Relaxed structures: P3221 SiO2(01-11) on I23 Bi12SiO20(100)

3 cells of SiO2(01-11) on 1 of Bi12SiO20(100), with [1-101] along [001]; the film is strained by +4.1% and −2.6% in the plane and +0.2% along its normal. The learned potential PET-MAD placed the film on the substrate, for up to three pairs of terminations. DFT then relaxed up to 6 Å on each side of the interface, with the rest of the substrate held and the rest of the film rigid, and the same atoms of each slab alone.

The interface (48 Bi, 188 O and 58 Si atoms), relaxed in r2SCAN+rVV10:
294
Lattice="10.0701 0 0 0 10.0701 0 0 0 53.76" pbc="T T F"
O 1.05 0.925 6.989
O 9.021 9.145 6.994
Bi 1.942 2.804 7.692
Bi 8.13 7.266 7.696
O 3.871 2.192 7.765
O 6.205 7.884 7.768
Si 0.003 10.068 7.809
Bi 8.55 3.182 8.082
Bi 1.527 6.895 8.084
O 6.724 2.287 8.257
O 3.35 7.792 8.257
O 9.204 1.03 8.779
O 0.873 9.037 8.784
O 2.469 4.995 8.9
O 7.609 5.076 8.902
Bi 5.146 3.193 9.346
Bi 4.928 6.878 9.344
Bi 3.289 0.095 9.409
Bi 6.779 9.98 9.407
O 1.922 2.064 9.698
O 8.147 8.005 9.703
O 9.557 3.497 10.014
O 0.516 6.58 10.017
O 4.959 1.317 10.284
O 5.113 8.755 10.283
O 6.861 3.217 10.934
O 3.216 6.858 10.928
Bi 9.917 8.382 10.95
Bi 0.151 1.693 10.95
Bi 8.045 4.952 10.974
Bi 2.028 5.126 10.971
O 7.594 0.161 11.367
O 2.476 9.911 11.368
O 4.025 4.117 11.806
O 6.045 5.954 11.809
Bi 6.794 1.828 12.6
O 1.341 2.559 12.613
O 8.729 7.511 12.613
Bi 3.276 8.242 12.6
Si 5.035 5.035 12.746
Bi 3.276 1.828 12.892
O 8.729 2.559 12.879
O 1.341 7.511 12.879
Bi 6.794 8.242 12.892
O 5.988 4.082 13.699
O 4.082 5.988 13.699
O 2.476 0.133 14.086
O 7.594 9.937 14.086
Bi 1.828 4.889 14.504
Bi 8.242 5.181 14.504
Bi 9.924 1.759 14.574
Bi 0.146 8.312 14.574
O 3.048 3.048 14.733
O 7.022 7.022 14.733
O 5.168 1.341 15.222
O 4.902 8.729 15.222
O 0.133 3.695 15.305
O 9.937 6.376 15.305
O 8.083 1.987 15.794
O 1.987 8.083 15.794
Bi 6.863 0.146 16.022
Bi 4.889 3.276 15.953
Bi 5.181 6.794 15.953
Bi 3.207 9.924 16.022
O 7.511 4.902 16.44
O 2.559 5.168 16.44
O 0.953 0.953 16.828
O 9.117 9.117 16.828
O 3.695 2.476 17.648
Bi 8.312 3.207 17.635
Bi 1.759 6.863 17.635
O 6.376 7.594 17.648
Si 0 0 17.781
O 6.376 2.476 17.914
Bi 1.759 3.207 17.927
Bi 8.311 6.863 17.927
O 3.695 7.594 17.914
O 9.117 0.953 18.734
O 0.953 9.117 18.734
O 2.559 4.902 19.121
O 7.511 5.168 19.121
Bi 3.207 0.146 19.539
Bi 6.863 9.924 19.539
Bi 5.181 3.276 19.609
Bi 4.889 6.794 19.609
O 1.987 1.987 19.768
O 8.083 8.083 19.768
O 4.902 1.341 20.34
O 9.937 3.695 20.257
O 0.133 6.376 20.257
O 5.168 8.729 20.34
O 7.022 3.048 20.829
O 3.048 7.022 20.829
Bi 0.146 1.759 20.988
Bi 9.924 8.311 20.988
Bi 8.242 4.889 21.057
Bi 1.828 5.181 21.057
O 2.444 9.911 21.44
O 7.577 0.111 21.485
O 6.025 5.915 21.651
O 4.043 4.095 21.89
Bi 3.423 8.29 22.586
O 1.335 2.514 22.668
Si 5.153 5.02 22.725
Bi 3.301 1.847 22.849
Bi 6.778 1.954 22.764
O 8.944 7.637 22.872
O 1.543 7.496 23.115
O 8.753 2.518 23.155
Bi 6.933 8.277 23.181
O 6.137 4.029 23.561
O 4.341 6.075 23.689
O 2.547 0.049 24.051
O 7.859 9.878 24.293
Bi 1.812 4.885 24.515
Bi 0.193 8.18 24.577
Bi 0.031 1.796 24.654
O 2.946 2.82 24.734
O 5.14 8.904 24.929
O 7.107 6.974 25.057
O 0.013 6.232 25.155
O 5.5 1.491 25.447
O 0.226 3.694 25.376
Bi 8.308 5.067 25.678
Bi 3.573 0.018 25.859
Bi 5.046 6.836 25.871
Bi 6.861 0.06 26.166
O 2.958 5.13 26.198
Bi 4.104 3.31 26.469
O 8.737 1.609 26.558
O 2.264 8.351 26.556
O 6.099 5.12 27.069
O 2.58 2.031 27.476
O 9.003 5.393 27.61
O 5.637 8.273 27.623
Si 8.889 1.698 28.182
Si 2.135 8.356 28.179
O 0.592 8.153 28.635
O 4.761 1.528 28.712
O 7.352 1.456 28.716
O 9.582 3.043 28.713
Si 9.866 4.657 28.736
O 1.409 4.904 28.652
Si 5.75 5.072 28.651
O 8.044 8.359 28.652
O 9.67 0.422 28.812
Si 3.122 1.287 28.802
O 4.114 4.864 28.792
O 2.776 9.763 28.752
O 2.927 7.133 28.882
Si 6.481 7.958 28.95
O 6.325 3.716 29.3
Si 2.726 5.581 29.292
Si 9.416 8.954 29.274
Si 6.082 2.129 29.447
O 6.31 6.388 29.397
O 2.596 1.949 30.164
O 9.372 5.257 30.157
O 6.026 8.833 30.238
O 2.63 5.421 30.904
O 9.362 8.8 30.885
O 5.93 1.784 30.998
Si 9.185 5.236 31.747
Si 2.454 1.887 31.771
Si 5.847 8.611 31.83
O 8.35 1.761 31.988
O 4.991 5.096 31.986
O 1.637 8.488 31.979
O 0.898 1.637 32.117
O 7.629 4.977 32.115
O 4.278 8.366 32.139
Si 3.402 4.834 32.197
Si 0.05 8.2 32.188
Si 6.8 1.382 32.287
O 9.794 6.616 32.348
O 3.214 0.602 32.375
O 3.083 3.248 32.374
O 9.939 3.961 32.392
O 6.578 7.281 32.358
O 6.531 9.879 32.58
Si 9.67 2.395 32.687
Si 6.318 5.719 32.676
Si 2.957 9.103 32.685
O 6.254 2.247 33.524
O 2.898 5.604 33.524
O 9.611 8.961 33.524
O 9.516 2.156 34.273
O 6.16 5.513 34.273
O 2.803 8.87 34.273
Si 6.048 2.111 35.121
Si 2.691 5.467 35.121
Si 9.405 8.824 35.121
O 1.851 1.964 35.316
O 8.565 5.321 35.316
O 5.208 8.678 35.316
O 4.484 1.847 35.437
O 1.127 5.204 35.437
O 7.84 8.56 35.437
Si 0.275 1.656 35.562
Si 6.988 5.013 35.562
Si 3.631 8.37 35.562
O 6.794 0.801 35.686
O 3.437 4.158 35.686
O 0.081 7.514 35.686
O 10.033 0.08 35.809
O 6.676 3.437 35.809
O 3.32 6.793 35.809
Si 3.176 2.594 36.004
Si 9.89 5.951 36.004
Si 6.533 9.307 36.004
O 9.85 2.486 36.853
O 6.493 5.843 36.853
O 3.136 9.199 36.853
O 3.042 2.395 37.602
O 9.755 5.752 37.602
O 6.398 9.109 37.602
Si 9.643 2.349 38.45
Si 6.287 5.706 38.45
Si 2.93 9.063 38.45
O 5.447 2.203 38.645
O 2.09 5.56 38.645
O 8.804 8.916 38.645
O 8.079 2.086 38.765
O 4.723 5.442 38.765
O 1.366 8.799 38.765
Si 3.87 1.895 38.891
Si 0.514 5.252 38.891
Si 7.227 8.608 38.891
O 0.319 1.04 39.015
O 7.033 4.397 39.015
O 3.676 7.753 39.015
O 3.558 0.319 39.138
O 0.202 3.675 39.138
O 6.915 7.032 39.138
Si 6.772 2.833 39.333
Si 3.415 6.19 39.333
Si 0.059 9.546 39.333
O 3.375 2.725 40.181
O 0.019 6.082 40.181
O 6.732 9.438 40.181
O 6.637 2.634 40.931
O 3.281 5.991 40.931
O 9.994 9.348 40.931
Si 3.143 2.57 41.77
Si 9.856 5.927 41.77
Si 6.5 9.283 41.77
O 9.057 2.377 41.852
O 5.7 5.734 41.852
O 2.344 9.09 41.852
O 1.582 2.342 42.05
O 8.295 5.699 42.05
O 4.939 9.055 42.05
Si 7.497 2.123 42.186
Si 4.14 5.48 42.186
Si 0.783 8.837 42.186
O 3.872 1.263 42.354
O 0.515 4.62 42.354
O 7.228 7.976 42.354
O 7.125 0.543 42.544
O 3.768 3.9 42.544
O 0.412 7.257 42.544
Si 0.254 3.035 42.639
Si 6.967 6.392 42.639
Si 3.61 9.749 42.639
O 7.094 3.005 43.467
O 3.737 6.361 43.467
O 0.381 9.718 43.467
O 0.017 2.764 44.191
O 6.73 6.12 44.191
O 3.373 9.477 44.191
O 2.45 2.55 45.033
Si 6.749 2.942 45.04
O 9.163 5.906 45.033
Si 3.392 6.299 45.04
O 5.806 9.263 45.033
Si 0.035 9.655 45.04
O 5.137 2.633 45.103
O 1.78 5.99 45.103
O 8.493 9.346 45.103
Si 3.758 3.352 45.218
Si 0.401 6.709 45.218
Si 7.115 10.066 45.218
O 7.3 1.511 45.625
Si 0.817 2.49 45.617
O 3.943 4.868 45.625
Si 7.531 5.846 45.617
O 0.586 8.224 45.625
Si 4.174 9.203 45.617
O 0.54 0.856 45.828
O 7.253 4.213 45.828
O 3.897 7.57 45.828
O 3.948 0.118 46.762
O 0.591 3.475 46.762
O 7.305 6.832 46.762

The strained slab of P3221 SiO2(01-11) alone (108 O and 54 Si atoms), relaxed in r2SCAN+rVV10:
162
Lattice="10.0701 0 0 0 10.0701 0 0 0 33.6" pbc="T T F"
O 2.097 1.784 7.311
O 9.263 3.278 7.422
O 5.346 8.088 7.449
O 9.525 0.389 8.156
O 4.733 1.672 8.247
Si 9.01 1.899 8.334
O 1.424 4.693 8.254
O 8.029 8.177 8.271
O 0.648 8.272 8.318
Si 3.1 1.404 8.396
O 7.421 1.629 8.462
Si 6.393 7.945 8.55
Si 2.188 8.468 8.59
Si 0.009 3.995 8.661
O 4.09 4.872 8.709
O 2.801 7.034 8.749
Si 9.298 8.991 8.78
O 2.97 9.779 8.835
Si 2.616 5.441 9.006
Si 6.022 2.124 9.068
O 6.287 3.738 9.234
O 6.343 6.395 9.302
Si 5.499 5.084 9.432
O 9.904 2.607 9.56
O 9.368 5.141 9.603
O 2.804 2.11 9.871
O 6.189 8.889 9.906
O 9.364 8.971 10.424
O 5.88 1.64 10.604
O 2.417 5.252 10.609
Si 9.178 5.234 11.209
O 5.005 5.167 11.316
Si 2.558 1.893 11.419
Si 5.867 8.652 11.44
O 1.641 8.501 11.486
O 8.361 1.707 11.597
O 7.604 5.015 11.602
O 9.748 6.667 11.73
Si 0.015 8.265 11.687
O 4.281 8.325 11.679
O 1.009 1.687 11.827
Si 3.36 4.762 11.804
Si 6.805 1.336 11.872
O 3.276 0.574 11.991
O 9.886 4.003 11.985
O 6.571 7.329 12.05
O 3.248 3.204 12.14
Si 9.693 2.401 12.23
Si 2.975 9.088 12.239
Si 6.365 5.776 12.253
O 6.517 9.866 12.297
O 6.261 2.244 13.08
O 2.904 5.6 13.08
O 9.617 8.957 13.08
O 9.523 2.153 13.829
O 6.166 5.509 13.829
O 2.809 8.866 13.829
Si 6.054 2.107 14.677
Si 2.698 5.464 14.677
Si 9.411 8.82 14.677
O 1.858 1.961 14.871
O 8.571 5.317 14.871
O 5.215 8.674 14.871
O 4.49 1.843 14.992
O 1.133 5.2 14.992
O 7.847 8.557 14.992
Si 0.281 1.653 15.118
Si 6.995 5.009 15.118
Si 3.638 8.366 15.118
O 6.8 0.798 15.242
O 3.444 4.154 15.242
O 0.087 7.511 15.242
O 10.039 0.076 15.365
O 6.683 3.433 15.365
O 3.326 6.79 15.365
Si 3.183 2.591 15.56
Si 9.896 5.947 15.56
Si 6.539 9.304 15.56
O 9.856 2.483 16.408
O 6.5 5.839 16.408
O 3.143 9.196 16.408
O 3.048 2.392 17.158
O 9.761 5.748 17.158
O 6.405 9.105 17.158
Si 9.65 2.346 18.005
Si 6.293 5.702 18.005
Si 2.936 9.059 18.005
O 5.454 2.199 18.2
O 2.097 5.556 18.2
O 8.81 8.913 18.2
O 8.086 2.082 18.321
O 4.729 5.439 18.321
O 1.372 8.796 18.321
Si 3.877 1.892 18.447
Si 0.52 5.248 18.447
Si 7.234 8.605 18.447
O 0.326 1.036 18.57
O 7.039 4.393 18.57
O 3.683 7.75 18.57
O 3.565 0.315 18.694
O 0.208 3.672 18.694
O 6.922 7.029 18.694
Si 6.778 2.829 18.889
Si 3.422 6.186 18.889
Si 0.065 9.543 18.889
O 3.382 2.721 19.737
O 0.025 6.078 19.737
O 6.739 9.435 19.737
O 6.644 2.631 20.487
O 3.287 5.987 20.487
O 10 9.344 20.487
Si 3.15 2.567 21.325
Si 9.863 5.923 21.325
Si 6.506 9.28 21.325
O 9.063 2.373 21.408
O 5.707 5.73 21.408
O 2.35 9.087 21.408
O 1.588 2.338 21.606
O 8.302 5.695 21.606
O 4.945 9.052 21.606
Si 7.503 2.12 21.742
Si 4.146 5.477 21.742
Si 0.79 8.833 21.742
O 3.878 1.26 21.91
O 0.521 4.616 21.91
O 7.235 7.973 21.91
O 7.131 0.54 22.1
O 3.775 3.897 22.1
O 0.418 7.253 22.1
Si 0.26 3.032 22.195
Si 6.974 6.389 22.195
Si 3.617 9.745 22.195
O 7.1 3.001 23.023
O 3.744 6.358 23.023
O 0.387 9.715 23.023
O 0.023 2.76 23.747
O 6.736 6.117 23.747
O 3.38 9.474 23.747
O 2.456 2.546 24.589
Si 6.755 2.938 24.595
O 9.169 5.903 24.589
Si 3.398 6.295 24.595
O 5.812 9.259 24.589
Si 0.042 9.652 24.595
O 5.143 2.63 24.658
O 1.786 5.986 24.658
O 8.5 9.343 24.658
Si 3.764 3.349 24.774
Si 0.408 6.706 24.774
Si 7.121 10.062 24.774
O 7.306 1.507 25.181
Si 0.824 2.486 25.172
O 3.949 4.864 25.181
Si 7.537 5.843 25.172
O 0.593 8.221 25.181
Si 4.18 9.2 25.172
O 0.546 0.853 25.384
O 7.26 4.21 25.384
O 3.903 7.566 25.384
O 3.954 0.115 26.317
O 0.598 3.472 26.317
O 7.311 6.828 26.317

The interface (48 Bi, 188 O and 58 Si atoms), relaxed in r2SCAN+rVV10:
294
Lattice="10.0701 0 0 0 10.0701 0 0 0 53.76" pbc="T T F"
O 3.43 5.036 7.015
O 6.629 5.035 7.008
Bi 3.247 0.26 7.512
Bi 5.091 3.385 7.456
Bi 4.966 6.693 7.456
Bi 6.817 9.823 7.507
O 2.206 2.104 7.833
O 7.863 7.978 7.818
O 0.202 6.356 7.939
O 9.871 3.733 7.956
O 4.95 1.27 8.178
O 5.116 8.808 8.17
Bi 8.121 4.931 8.517
Bi 1.935 5.154 8.523
O 6.984 3.032 8.652
O 3.082 7.051 8.65
Bi 0.284 1.905 8.764
Bi 9.781 8.179 8.757
O 7.598 0.174 9.377
O 2.467 9.903 9.38
O 4.301 3.952 9.487
O 5.77 6.122 9.483
Bi 6.812 1.932 10.483
O 1.314 2.554 10.531
Si 5.035 5.039 10.499
O 8.752 7.517 10.523
Bi 3.257 8.147 10.484
Bi 3.248 1.754 10.787
O 8.755 2.581 10.783
O 1.312 7.495 10.778
Bi 6.82 8.319 10.788
O 3.986 5.856 11.444
O 6.081 4.226 11.451
O 2.44 0.165 12.012
O 7.633 9.905 12.013
Bi 1.828 4.889 12.389
Bi 8.242 5.181 12.389
Bi 9.924 1.759 12.458
Bi 0.146 8.312 12.458
O 3.048 3.048 12.617
O 7.022 7.022 12.617
O 5.168 1.341 13.106
O 4.902 8.729 13.106
O 0.133 3.695 13.189
O 9.937 6.376 13.189
O 8.083 1.987 13.678
O 1.987 8.083 13.678
Bi 4.889 3.276 13.837
Bi 5.181 6.794 13.837
Bi 6.863 0.146 13.907
Bi 3.207 9.924 13.907
O 7.511 4.902 14.325
O 2.559 5.168 14.325
O 0.953 0.953 14.713
O 9.117 9.117 14.713
O 3.695 2.476 15.532
Bi 8.312 3.207 15.519
Bi 1.759 6.863 15.519
O 6.376 7.594 15.532
Si 0 0 15.665
O 6.376 2.476 15.798
Bi 1.759 3.207 15.811
Bi 8.311 6.863 15.811
O 3.695 7.594 15.798
O 9.117 0.953 16.618
O 0.953 9.117 16.618
O 2.559 4.902 17.006
O 7.511 5.168 17.006
Bi 3.207 0.146 17.424
Bi 6.863 9.924 17.424
Bi 5.181 3.276 17.493
Bi 4.889 6.794 17.493
O 1.987 1.987 17.652
O 8.083 8.083 17.652
O 9.937 3.695 18.141
O 0.133 6.376 18.141
O 4.902 1.341 18.224
O 5.168 8.729 18.224
O 7.022 3.048 18.713
O 3.048 7.022 18.713
Bi 0.146 1.759 18.872
Bi 8.242 4.889 18.942
Bi 1.828 5.181 18.942
Bi 9.924 8.311 18.872
O 7.594 0.133 19.36
O 2.476 9.937 19.36
O 4.082 4.082 19.747
O 5.988 5.988 19.747
Bi 6.794 1.828 20.554
O 1.341 2.559 20.567
O 8.729 7.511 20.567
Bi 3.276 8.242 20.554
Si 5.035 5.035 20.7
Bi 3.276 1.828 20.846
O 8.729 2.559 20.833
O 1.341 7.511 20.833
Bi 6.794 8.242 20.846
O 5.965 4.045 21.629
O 4.085 5.971 21.672
O 2.416 0.155 22.097
O 7.606 9.851 22.145
Bi 1.892 4.936 22.542
O 6.884 6.822 22.536
Bi 0.223 8.372 22.462
Bi 9.789 1.866 22.589
O 3.086 3.155 22.595
Bi 8.293 5.176 22.678
O 5.052 1.347 22.909
O 4.763 8.64 22.897
O 9.85 6.526 23.303
O 0.197 3.739 23.408
O 7.892 2.239 23.631
Bi 4.869 3.269 23.756
Bi 5.174 6.826 23.811
O 1.976 8.003 23.823
Bi 6.819 0.281 24.012
Bi 3.326 9.902 23.956
O 2.739 5.201 24.408
O 7.794 5.233 24.765
O 1.078 0.925 24.896
O 6.477 8.123 24.933
O 8.857 9.586 24.872
O 3.817 2.125 25.209
Bi 1.487 6.743 25.522
Bi 8.43 3.453 25.791
Si 0.078 10.016 25.769
Bi 8.056 7.404 26.004
Bi 2.047 2.547 26.08
O 0.651 8.652 26.34
O 3.163 7.355 26.652
O 6.586 3.706 26.764
O 9.703 0.955 27.008
O 9.641 4.415 27.346
O 2.609 1.037 27.462
O 6.691 7.43 27.578
Si 3.049 7.368 28.271
Si 6.335 3.898 28.354
Si 9.647 0.726 28.63
O 6.284 9.866 28.588
O 2.729 3.235 28.718
O 4.991 4.737 28.671
O 9.541 6.62 28.656
Si 9.195 5.013 28.776
O 2.714 5.844 28.779
Si 6.013 8.255 28.769
Si 2.423 1.629 28.945
O 4.408 7.991 28.883
O 1.754 8.142 28.895
O 9.451 9.223 28.926
O 5.974 2.439 28.981
O 7.607 4.68 29.015
O 8.319 1.486 29.103
Si 3.511 4.546 29.289
Si 0.219 7.895 29.34
Si 6.77 1.105 29.401
O 0.853 1.403 29.355
O 3.347 1.062 30.136
O 9.997 4.426 30.058
O 6.691 7.793 30.161
O 3.508 4.408 30.897
O 0.092 7.706 30.939
O 6.59 0.868 30.982
Si 9.959 4.217 31.667
Si 6.61 7.569 31.748
Si 3.245 0.874 31.752
O 9.804 0.03 31.966
O 9.716 2.66 32.038
O 6.502 3.361 31.956
O 3.122 6.754 31.964
O 6.369 5.998 32.066
O 3.031 9.377 32.07
Si 6.136 1.8 32.22
Si 2.853 5.167 32.17
Si 9.539 8.512 32.192
O 1.935 1.599 32.335
O 1.269 4.82 32.274
O 8.683 4.956 32.327
O 4.545 1.552 32.439
O 7.966 8.178 32.39
O 5.328 8.306 32.385
Si 0.367 1.356 32.649
Si 7.115 4.696 32.652
Si 3.756 8.067 32.662
O 6.967 1.302 33.501
O 3.611 4.659 33.501
O 0.254 8.016 33.501
O 0.163 1.208 34.251
O 6.877 4.564 34.251
O 3.52 7.921 34.251
Si 6.831 1.096 35.098
Si 3.474 4.453 35.098
Si 0.117 7.809 35.098
O 3.328 0.256 35.293
O 10.041 3.613 35.293
O 6.684 6.97 35.293
O 3.21 2.888 35.414
O 9.924 6.245 35.414
O 6.567 9.602 35.414
Si 9.733 2.036 35.539
Si 6.376 5.393 35.539
Si 3.02 8.75 35.539
O 5.521 1.842 35.663
O 2.165 5.199 35.663
O 8.878 8.555 35.663
O 8.157 1.724 35.786
O 4.8 5.081 35.786
O 1.443 8.438 35.786
Si 3.958 1.581 35.981
Si 0.601 4.938 35.981
Si 7.314 8.295 35.981
O 0.493 1.541 36.83
O 7.206 4.898 36.83
O 3.85 8.255 36.83
O 3.759 1.446 37.58
O 0.402 4.803 37.58
O 7.115 8.16 37.58
Si 0.356 1.335 38.427
Si 7.069 4.691 38.427
Si 3.713 8.048 38.427
O 6.923 0.495 38.622
O 3.567 3.852 38.622
O 0.21 7.209 38.622
O 6.806 3.127 38.743
O 3.449 6.484 38.743
O 0.093 9.841 38.743
Si 3.259 2.275 38.868
Si 9.972 5.632 38.868
Si 6.615 8.989 38.868
O 9.117 2.081 38.992
O 5.76 5.438 38.992
O 2.404 8.794 38.992
O 1.682 1.963 39.115
O 8.396 5.32 39.115
O 5.039 8.677 39.115
Si 7.553 1.82 39.31
Si 4.197 5.177 39.31
Si 0.84 8.534 39.31
O 4.088 1.78 40.159
O 0.732 5.137 40.159
O 7.445 8.494 40.159
O 7.354 1.685 40.908
O 3.998 5.042 40.908
O 0.641 8.399 40.908
Si 3.934 1.548 41.747
Si 0.577 4.905 41.747
Si 7.29 8.261 41.747
O 0.384 0.748 41.829
O 7.097 4.105 41.829
O 3.74 7.462 41.829
O 0.349 3.343 42.027
O 7.062 6.7 42.027
O 3.705 10.057 42.027
Si 6.844 2.545 42.164
Si 3.487 5.902 42.164
Si 0.13 9.258 42.164
O 2.626 2.277 42.331
O 9.34 5.633 42.331
O 5.983 8.99 42.331
O 5.264 2.173 42.522
O 1.907 5.53 42.522
O 8.62 8.886 42.522
Si 1.042 2.015 42.616
Si 7.756 5.372 42.616
Si 4.399 8.729 42.616
O 7.725 2.142 43.445
O 4.368 5.499 43.445
O 1.012 8.855 43.445
O 0.771 1.778 44.168
O 7.484 5.135 44.168
O 4.127 8.492 44.168
O 3.913 0.854 45.01
Si 7.662 1.797 45.017
O 0.556 4.211 45.01
Si 4.306 5.154 45.017
O 7.27 7.568 45.01
Si 0.949 8.51 45.017
O 7.353 0.185 45.08
O 3.996 3.541 45.08
O 0.64 6.898 45.08
Si 4.716 2.163 45.196
Si 1.359 5.519 45.196
Si 8.073 8.876 45.196
O 6.231 2.348 45.603
Si 0.496 2.579 45.594
O 2.874 5.705 45.603
Si 7.21 5.935 45.594
O 9.588 9.061 45.603
Si 3.853 9.292 45.594
O 8.933 2.301 45.805
O 5.577 5.658 45.805
O 2.22 9.015 45.805
O 1.482 2.353 46.739
O 8.195 5.709 46.739
O 4.839 9.066 46.739
